Relaxed surfaces of V16N17 (P1)

Miller indices refer to the conventional cell with roughly a = 6.1 Å, b = 7.7 Å, c = 7.7 Å, alpha = 109.0°, beta = 90.7°, gamma = 119.5°. A slab's termination, or an adsorbate's site, needn't be the most stable one. Unless it was free, the lattice is the bulk crystal's, which may come from another functional.

A (100) slab (34 N and 32 V atoms, net moment 8.2 μB), relaxed in r2SCAN with the first 25 atoms held:
66
Lattice="7.6845 0 0 -2.5205 7.2699 0 0 0 24.6502" pbc="T T F"
V 6.632 0.005 10.471
N 0.686 6.779 10.545
V 4.169 1.265 10.769
N 0.834 0.673 10.883
V 1.754 2.474 11.043
N 6.086 1.875 11.21
V -0.657 3.69 11.366
N 3.664 3.118 11.506
V 4.593 4.944 11.65
N 1.2 4.219 11.817
N -1.168 5.53 12.111
V 2.287 0.103 12.235
N 4.163 6.768 12.415
V -0.165 1.293 12.558
N 4.114 0.804 12.737
V 5.07 2.541 12.886
N 1.724 1.906 13.015
V 2.632 3.75 13.167
N -0.71 3.14 13.345
V 0.278 4.926 13.467
N 4.555 4.355 13.625
V 5.485 6.183 13.762
V 5.523 0.066 13.972
N 2.12 5.532 14.005
N -0.295 6.772 14.227
N 2.441 0.826 7.21
V 2.954 2.513 7.491
N -0.289 2.096 7.568
V 0.445 3.664 7.833
N 4.738 3.179 7.887
V 5.655 4.824 8.121
N 2.316 4.327 8.24
V 3.223 6.059 8.431
N -0.111 5.468 8.559
V 0.733 7.261 8.623
N 5.119 6.665 8.794
V 0.855 1.216 8.852
N 5.174 0.585 9.142
V 6.122 2.392 9.164
N 2.777 1.892 9.404
V 3.728 3.695 9.555
N 0.366 3.081 9.721
N 5.638 4.269 10.007
V 1.318 4.957 9.964
V -1.148 6.117 10.137
N 3.249 5.49 10.257
V 3.142 1.343 14.374
N -0.224 0.721 14.485
V 0.688 2.548 14.657
N 5.038 1.952 14.798
N 2.584 3.136 15.085
V 5.986 3.792 15.073
V 3.51 4.951 15.269
N 0.212 4.386 15.426
V 1.163 6.265 15.584
N 5.398 5.606 15.741
V 1.242 0.224 15.896
N 3.043 6.784 16
V 6.515 1.37 16.188
N 3.078 0.731 16.301
V 3.999 2.599 16.521
N 0.637 1.92 16.565
V 1.517 3.7 16.708
N 5.685 2.729 17.062
N 3.254 4.266 17.245
V 4.305 6.018 17.278

A (10-2) slab (68 N and 64 V atoms, net moment 17.7 μB), relaxed in r2SCAN with the first 49 atoms held:
132
Lattice="7.6845 0 0 -0.8315 11.4266 0 0 0 27.6008" pbc="T T F"
V 3.319 1.64 11.464
N 2.62 8.845 11.524
N 1.724 6.399 11.713
V 1.596 10.625 11.651
N 0.834 3.943 11.887
V 0.718 8.171 11.859
V -0.165 5.721 12.064
N -0.046 1.572 12.155
V 6.632 3.28 12.307
N 5.886 10.457 12.376
V 5.796 0.823 12.464
N 5.043 8.049 12.474
N 4.114 5.667 12.582
V 4.03 9.82 12.654
N 3.207 3.13 12.785
V 3.137 7.373 12.817
N 2.389 0.715 13.046
V 2.287 4.909 12.992
V 1.364 2.482 13.205
N 0.666 9.695 13.23
V 0.466 0.039 13.389
N -0.225 7.23 13.429
N 6.683 4.806 13.614
V 6.44 8.996 13.605
N 5.757 2.275 13.814
V 5.523 6.454 13.787
N 3.977 11.357 14.016
V 3.844 1.791 14.161
N 3.088 8.884 14.217
N 2.226 6.436 14.405
V 2.072 10.682 14.353
N 1.352 3.989 14.594
V 1.171 8.221 14.572
V 0.321 5.76 14.731
N 0.454 1.538 14.791
V 7.114 3.319 14.918
N 6.41 10.519 14.981
V 6.236 0.865 15.126
N 5.521 8.063 15.154
V 4.522 9.841 15.331
N 4.64 5.692 15.422
N 3.72 3.15 15.643
V 3.634 7.4 15.574
N 2.877 0.743 15.741
V 2.799 4.943 15.731
N 1.117 9.787 15.849
V 1.864 2.514 15.921
V 0.97 0.066 16.084
N 0.209 7.25 16.052
N 3.248 5.682 7.432
N 2.254 3.227 7.633
V 1.646 5.023 7.712
N 1.363 0.716 7.825
V 0.578 2.418 7.891
N -0.324 9.674 8.019
N 6.464 7.163 8.161
V 6.508 11.383 8.182
V 5.675 8.894 8.269
N 5.597 4.719 8.4
V 4.682 6.418 8.42
N 4.658 2.296 8.568
V 3.782 4.024 8.61
V 2.877 1.6 8.806
N 2.953 11.299 8.751
N 2.096 8.839 8.96
V 1.188 10.585 9.006
N 1.183 6.33 9.106
N 7.065 1.586 9.231
N 0.345 3.926 9.225
V 0.282 8.145 9.173
V 7.013 5.702 9.378
N 5.311 10.43 9.432
V 6.096 3.269 9.573
V 5.237 0.813 9.709
N 4.551 8.011 9.746
V 3.504 9.804 9.933
N 3.677 5.565 10
V 2.637 7.355 10.117
N 2.783 3.117 10.191
V 1.759 4.878 10.345
N 1.972 0.703 10.355
V 0.835 2.356 10.534
N 0.225 9.578 10.556
N 6.981 7.225 10.76
V 6.003 9.074 10.906
N 6.089 4.763 10.974
V 5.071 6.556 11.095
N 5.226 2.312 11.153
V 4.171 4.099 11.319
N 3.522 11.294 11.332
N 7.061 4.83 16.293
V 6.972 9.031 16.278
N 6.173 2.393 16.49
V 6.041 6.607 16.47
V 5.133 4.162 16.653
N 4.461 11.351 16.687
V 4.261 1.697 16.868
N 3.664 8.943 16.899
V 2.537 10.597 17.035
N 2.713 6.403 17.082
N 1.801 4.038 17.265
N 0.922 1.589 17.448
V 0.821 5.855 17.362
V -0.104 3.373 17.602
N 6.896 10.584 17.702
V 6.708 0.912 17.816
N 6.048 8.118 17.893
V 5.001 9.873 18.031
N 5.091 5.693 18.083
V 4.066 7.453 18.243
N 4.217 3.234 18.268
N 3.344 0.752 18.417
V 3.175 5.008 18.412
V 2.323 2.544 18.624
V 1.441 0.182 18.824
N -0.151 4.904 18.995
V -0.185 9.049 18.976
N 1.526 9.859 19.005
N 6.626 2.506 19.137
V 6.619 6.632 19.067
N 5.719 0.019 19.307
V 5.676 4.191 19.252
V 4.852 1.683 19.421
N 3.95 8.97 19.51
V 3.17 10.676 19.627
N 2.936 6.584 19.665
N 2.119 4.064 19.884
V 1.267 5.8 20.001
V 2.155 8.281 19.979
N 1.272 1.516 20.051
N 0.332 7.538 20.076
V 0.456 3.172 20.195

A (11-1) slab (68 N and 64 V atoms, net moment 17 μB), relaxed in r2SCAN with the first 48 atoms held:
132
Lattice="8.9172 0 0 1.8094 9.5518 0 0 0 27.8815" pbc="T T F"
N 5.738 5.104 11.549
V 4.582 3.432 11.623
N 2.552 3.074 11.67
V 1.408 1.387 11.821
N 8.282 1.063 11.88
V 8.888 8.965 12.049
N 6.863 8.642 12.07
N 3.683 6.55 12.239
V 5.654 6.956 12.268
N 9.381 4.643 12.446
V 2.496 4.971 12.425
V 8.217 2.979 12.617
N 6.189 2.651 12.663
N 3.038 0.743 12.826
V 5.007 1.014 12.83
N 10.394 8.189 13.078
N 7.291 6.207 13.234
V 9.292 6.54 13.211
V 6.11 4.556 13.414
N 4.084 4.201 13.459
V 2.909 2.557 13.611
N 0.883 2.207 13.66
V 8.627 0.503 13.846
N 6.599 0.244 13.865
V 7.219 8.097 14.016
N 5.271 7.719 14.088
N 2.006 5.79 14.239
V 4.033 6.121 14.199
N 7.716 3.826 14.352
V 0.788 4.142 14.416
N 4.506 1.787 14.644
V 3.252 0.078 14.715
V 6.598 2.175 14.693
N 3.08 9.374 14.918
N 8.811 7.343 15.038
V 1.924 7.701 14.991
N 5.625 5.332 15.248
V 7.667 5.657 15.189
N 2.395 3.359 15.438
V 4.421 3.682 15.417
N 8.133 1.268 15.607
V 1.187 1.674 15.636
N 6.723 8.913 15.814
V 8.755 9.24 15.793
N 3.531 6.921 16.031
V 5.559 7.248 15.985
N 9.298 5.012 16.194
V 2.349 5.284 16.198
N 3.484 8.771 7.283
V 5.354 8.945 7.364
N 6.135 4.978 7.482
N 9.298 6.851 7.464
V 2.266 7.175 7.551
V 8.012 5.281 7.726
N 2.928 2.898 7.942
N 8.474 0.86 8.123
V 1.487 1.078 8.056
V 5.156 3.544 8.227
N 7.01 8.405 8.273
V 9.028 8.657 8.269
N 3.78 6.315 8.525
V 5.765 6.603 8.462
N 9.477 4.362 8.705
V 2.585 4.59 8.671
N 6.293 2.276 8.835
V 8.268 2.632 8.893
N 3.15 0.386 9.055
V 5.139 0.671 9.095
N 1.753 7.946 9.318
V 3.757 8.258 9.275
N 7.514 6.019 9.476
V 9.486 6.287 9.469
V 3.067 2.28 9.81
N 4.146 3.973 9.76
N 1.053 1.942 9.873
V 8.777 0.286 10.03
N 8.557 9.481 10.086
V 7.36 7.827 10.224
N 5.344 7.482 10.302
N 2.135 5.508 10.507
V 4.151 5.808 10.469
V 0.941 3.829 10.625
N 7.918 3.446 10.714
V 6.683 1.846 10.822
N 4.669 1.517 10.874
N 3.266 9.114 10.994
V 5.257 9.42 11.053
N 8.973 7.072 11.282
V 2.138 7.453 11.332
V 7.726 5.365 11.361
N 5.917 2.909 16.441
N 2.821 0.912 16.597
V 4.823 1.257 16.573
N 10.341 8.461 16.813
V 3.455 8.812 16.778
N 7.142 6.471 17.01
V 9.157 6.832 16.971
N 3.949 4.516 17.24
V 5.967 4.803 17.218
V 2.766 2.831 17.404
N 0.829 2.429 17.468
N 6.471 0.515 17.593
V 8.499 0.857 17.568
N 5.063 8.075 17.743
V 7.077 8.421 17.802
N 1.802 6.033 18.01
V 9.5 4.319 18.084
V 3.928 6.433 18.091
V 6.362 2.412 18.349
N 7.502 4.083 18.284
N 4.324 2.05 18.397
N 1.145 0.011 18.576
V 3.201 0.328 18.564
N 8.629 7.642 18.741
V 1.706 7.951 18.777
N 5.493 5.586 18.959
V 7.523 5.952 18.976
N 2.264 3.67 19.185
V 4.398 4.003 19.159
N 8.01 1.699 19.323
V 1.203 1.959 19.348
V 6.915 0.024 19.547
N 6.731 9.351 19.573
N 3.153 7.103 19.845
V 1.99 5.486 19.89
N 8.945 5.049 20.034
V 7.8 3.492 20.092
N 5.779 3.074 20.204
V 4.616 1.489 20.262
N 2.577 0.998 20.394
V 3.152 8.961 20.467
N 10.261 8.957 20.52

A (-211) slab (68 N and 64 V atoms, net moment 11.8 μB), relaxed in r2SCAN with the first 51 atoms held:
132
Lattice="8.2917 0 0 2.7166 12.2317 0 0 0 25.7147" pbc="T T F"
V 8.635 6.348 10.745
N 4.158 4.284 10.775
N 6.178 1.086 10.966
V 2.462 3.138 10.977
N 2.584 10.104 11.116
V 7.183 12.146 11.112
V 9.204 8.97 11.275
N 6.619 3.729 11.445
N 4.521 6.914 11.353
V 2.895 5.776 11.453
N 0.279 0.482 11.553
V 4.952 2.592 11.622
N 5.056 9.55 11.775
V 9.653 11.609 11.77
N 7.089 6.356 12.028
V 3.366 8.405 11.962
N 0.771 3.273 12.065
V 5.385 5.248 12.112
N 5.546 12.14 12.237
V 7.508 2.003 12.31
N 7.515 9.014 12.447
V 3.835 11.077 12.429
N 9.514 5.844 12.598
V 5.826 7.813 12.603
N 3.324 2.718 12.756
V 7.845 4.688 12.778
N 7.959 11.687 12.937
N 9.971 8.486 13.125
V 6.293 10.523 13.093
N 3.688 5.287 13.282
V 8.272 7.297 13.319
N 5.709 2.092 13.443
V 2.017 4.116 13.403
V 3.911 0.974 13.574
N 10.442 11.141 13.604
N 4.17 7.944 13.795
V 8.746 9.995 13.805
N 6.152 4.73 13.944
V 2.458 6.771 13.94
V 4.48 3.596 14.104
N 8.089 1.539 14.182
V 6.462 0.401 14.281
N 4.612 10.586 14.274
N 6.563 7.339 14.382
V 2.945 9.449 14.451
N 8.624 4.175 14.603
V 4.929 6.234 14.599
V 6.934 3.03 14.79
N 2.365 0.981 14.856
N 7.056 10.13 14.894
V 3.378 12.105 14.941
N 6.172 10.264 7.316
V 4.683 9.154 7.537
N 8.081 6.977 7.631
N 1.916 3.81 7.708
N 3.979 0.661 7.945
V 8.773 2.695 7.883
V 7.269 8.753 7.994
V 5.176 11.776 8.049
N 8.865 9.699 8.051
V 9.112 5.439 8.29
N 2.488 6.472 8.262
N 4.535 3.255 8.421
V 2.934 2.178 8.5
N 6.549 0.064 8.579
N 3.075 9.079 8.643
V 7.65 11.244 8.574
N 5.022 5.849 8.809
V 9.638 7.993 8.758
V 3.324 4.777 8.883
N 7.087 2.669 8.963
V 6.646 6.748 8.985
V 5.369 1.571 9.093
N 5.544 8.53 9.15
N 3.537 11.743 9.123
V 10.107 10.618 9.229
V 5.785 4.169 9.545
N 7.572 5.215 9.486
V 3.847 7.343 9.484
N 1.244 2.141 9.631
V 7.819 0.966 9.782
N 5.959 11.215 9.79
N 7.998 8.072 9.917
V 4.268 10.038 9.957
N 1.681 4.841 10.121
N 3.685 1.643 10.328
V 8.293 3.65 10.292
N 8.408 10.675 10.442
V 1.981 0.445 10.502
N 2.122 7.481 10.617
V 6.738 9.505 10.565
N 9.118 6.764 15.086
V 5.474 8.885 15.06
N 2.789 3.642 15.283
V 7.404 5.711 15.275
N 4.799 0.457 15.408
V 1.114 2.443 15.441
N 9.602 9.542 15.562
V 5.846 11.523 15.608
N 3.241 6.294 15.758
V 1.572 5.132 15.929
N 5.246 3.142 15.965
V 3.574 1.933 16.125
N 9.953 12.118 16.137
N 3.711 8.94 16.258
V 8.311 10.921 16.29
N 5.711 5.844 16.363
V 1.91 7.829 16.37
V 4.051 4.654 16.739
V 6.002 1.422 16.767
N 7.711 2.501 16.753
V 2.424 10.409 16.948
N 4.167 11.527 16.912
N 8.153 5.114 17.132
V 6.477 4.08 17.24
V 4.412 7.274 17.153
V 0.284 0.819 17.346
N 1.886 1.91 17.293
N 6.619 10.813 17.405
V 5.076 9.735 17.45
V 0.845 3.47 17.834
N 2.337 4.682 17.764
N 4.51 1.305 17.867
V 6.817 6.535 17.943
V 3.007 0.33 17.976
N 8.455 7.542 17.96
N 9.215 10.204 17.965
N 2.816 7.399 18.154
N 5.85 8.15 18.194
V 7.62 9.174 18.229
V 1.515 6.273 18.338
N 5.434 4.809 18.422

A (102) slab (68 N and 64 V atoms, net moment 8.1 μB), relaxed in r2SCAN with the first 51 atoms held:
132
Lattice="7.6845 0 0 3.4749 14.0115 0 0 0 25.0453" pbc="T T F"
N 4.163 0.506 10.579
V 3.614 4.856 10.597
V 1.649 2.914 10.755
N 3.714 10.71 10.811
N 5.595 12.511 10.755
V 7.451 1.049 10.9
N 9.361 8.689 10.968
V 8.96 13.132 11.067
N 7.452 6.834 11.216
V 7.005 11.204 11.224
N 5.52 4.933 11.352
V 5.071 9.304 11.387
N 3.566 3.006 11.502
V 3.11 7.38 11.543
V 8.879 5.462 11.687
N 1.594 1.158 11.755
V 6.917 3.536 11.827
N 10.865 13.192 11.815
V 4.999 1.622 11.992
N 8.848 11.362 11.98
N 6.994 9.365 12.129
V 6.477 13.762 12.055
N 5.033 7.456 12.298
V 4.589 11.754 12.293
N 3.098 5.532 12.437
N 1.144 3.634 12.614
V 8.44 7.96 12.609
N 6.888 1.704 12.752
V 4.507 4.126 12.939
V 6.487 6.028 12.899
N 8.414 13.816 12.908
V 2.549 2.23 13.129
N 6.475 11.906 13.062
N 4.64 9.984 13.244
V 0.616 0.323 13.262
N 2.597 7.978 13.419
V 9.81 12.392 13.419
N 8.4 6.177 13.475
N 6.363 4.156 13.632
V 7.928 10.527 13.564
V 5.962 8.599 13.731
N 4.454 2.301 13.881
V 4.007 6.671 13.889
N 2.523 0.4 14.016
V 2.073 4.771 14.051
V 7.796 2.847 14.208
N 4.043 12.484 14.166
V 5.882 0.929 14.352
N 9.756 10.637 14.419
N 7.867 8.659 14.479
V 7.395 13.014 14.491
N 8.925 12.983 7.027
N 6.928 11.021 7.242
V 3.46 3.047 7.385
N 4.899 9.12 7.407
N 2.842 7.132 7.515
V 10.562 13.278 7.709
V 8.554 11.431 7.887
N 3.434 1.209 8.018
N 7.341 4.992 7.954
V 6.558 9.455 8.006
N 5.213 3.044 8.097
V 4.544 7.513 8.169
N 4.755 13.044 8.229
V 1.666 0.824 8.271
V 2.701 5.525 8.285
V 8.483 3.725 8.384
V 6.538 1.781 8.564
N 10.483 11.356 8.594
N 8.576 9.442 8.737
V 8.084 13.907 8.663
V 6.125 11.944 8.839
N 6.57 7.532 8.893
N 4.602 5.641 9.031
V 4.152 10.049 8.99
V 2.165 8.074 9.133
N 2.735 3.657 9.169
N 0.674 1.922 9.35
V 7.886 6.157 9.307
V 6.014 4.277 9.414
N 10 13.926 9.461
V 4.133 2.286 9.645
N 8.028 12.035 9.616
N 6.083 10.089 9.754
N 4.093 8.188 9.926
V 3.754 12.485 9.948
N 2.154 6.236 10.081
V 9.489 10.56 10.226
N 7.945 4.337 10.266
V 7.503 8.664 10.266
N 6.013 2.431 10.411
V 5.545 6.765 10.443
V 5.465 11.109 14.629
N 5.951 6.716 14.707
V 3.452 9.243 14.687
N 3.962 4.84 14.754
N 2.035 2.933 14.921
V 9.262 7.263 14.965
N 7.799 0.991 15.096
V 7.389 5.302 15.191
N 9.29 13.105 15.188
V 5.374 3.453 15.272
N 7.336 11.181 15.348
V 3.465 1.484 15.547
N 5.412 9.288 15.555
V 5.036 13.597 15.638
N 3.45 7.364 15.747
N 1.57 5.443 15.875
V 3.027 11.713 15.855
N 7.267 3.522 16.04
V 8.76 9.809 16.007
N 5.369 1.628 16.202
V 6.862 7.824 16.154
V 4.943 5.962 16.329
N 6.898 13.67 16.287
V 3.035 4.015 16.423
N 4.951 11.836 16.453
V 1.026 2.087 16.599
N 2.936 9.874 16.615
V 6.826 0.255 16.745
N 8.601 7.919 16.797
V 6.213 10.571 16.941
V 8.29 12.342 16.88
V 4.29 8.612 17.008
N 4.835 4.242 17.074
N 2.628 2.487 17.295
V 2.23 6.636 17.257
V 6.188 2.809 17.475
N 5.573 7.294 17.471
N 9.925 12.722 17.563
N 7.79 10.826 17.748
N 7.444 1.603 17.947

A (01-1) slab (34 N and 32 V atoms, net moment 10 μB), relaxed in r2SCAN with the first 25 atoms held:
66
Lattice="6.0527 0 0 -2.1371 8.0116 0 0 0 26.1783" pbc="T T F"
N 5.491 2.051 10.965
V 0.222 7.025 11.082
N 3.024 0.944 11.338
V 3.793 5.892 11.433
N -1.574 7.815 11.672
V 1.302 4.764 11.794
N 2.003 6.695 12.041
V 4.962 3.665 12.125
N -0.476 5.578 12.27
V 2.464 2.525 12.475
N 3.134 4.452 12.73
V 0.02 1.384 12.817
N 0.691 3.248 12.982
V 3.599 0.287 13.196
N 4.272 2.213 13.412
V -0.96 7.059 13.561
N 1.795 1.074 13.762
V 2.551 6.044 13.931
N 3.27 7.95 14.107
N 0.826 6.934 14.484
V 3.724 3.826 14.612
N 4.287 5.744 14.84
V 1.18 2.771 14.877
N 1.982 4.585 15.195
V 4.815 1.552 15.278
V 1.282 3.695 7.41
N 1.91 5.41 7.615
V 4.916 2.365 7.724
N -0.506 4.196 7.895
V 2.378 1.209 8.068
N 3.059 3.015 8.205
N 0.675 2.056 8.48
V 1.549 6.917 8.691
N 4.18 0.842 8.808
V -1.031 5.812 9.016
N -0.234 7.638 9.159
V 2.566 4.657 9.362
N 3.24 6.496 9.643
V 0.094 3.54 9.716
V 3.671 2.39 10.043
N 0.777 5.444 9.965
N 4.346 4.303 10.286
V 1.223 1.258 10.36
N 1.9 3.186 10.633
V 4.817 0.139 10.733
V 2.355 0.45 15.6
N -0.594 3.408 15.571
N 3.013 2.356 15.829
V 3.782 7.298 15.952
N 0.562 1.241 16.154
V 1.345 6.173 16.266
N 4.129 0.104 16.523
V -1.195 5.009 16.637
N -0.502 6.978 16.88
V 2.465 3.944 17.047
N 3.095 5.896 17.261
V -0.034 2.803 17.387
N 0.626 4.757 17.531
V 3.598 1.704 17.741
N 4.249 3.559 17.829
V 1.176 0.639 18.006
N 1.801 2.424 18.114
V 2.554 7.475 18.303
N 5.444 1.189 18.497
V 0.123 6.31 18.618
N 2.911 0.02 18.879
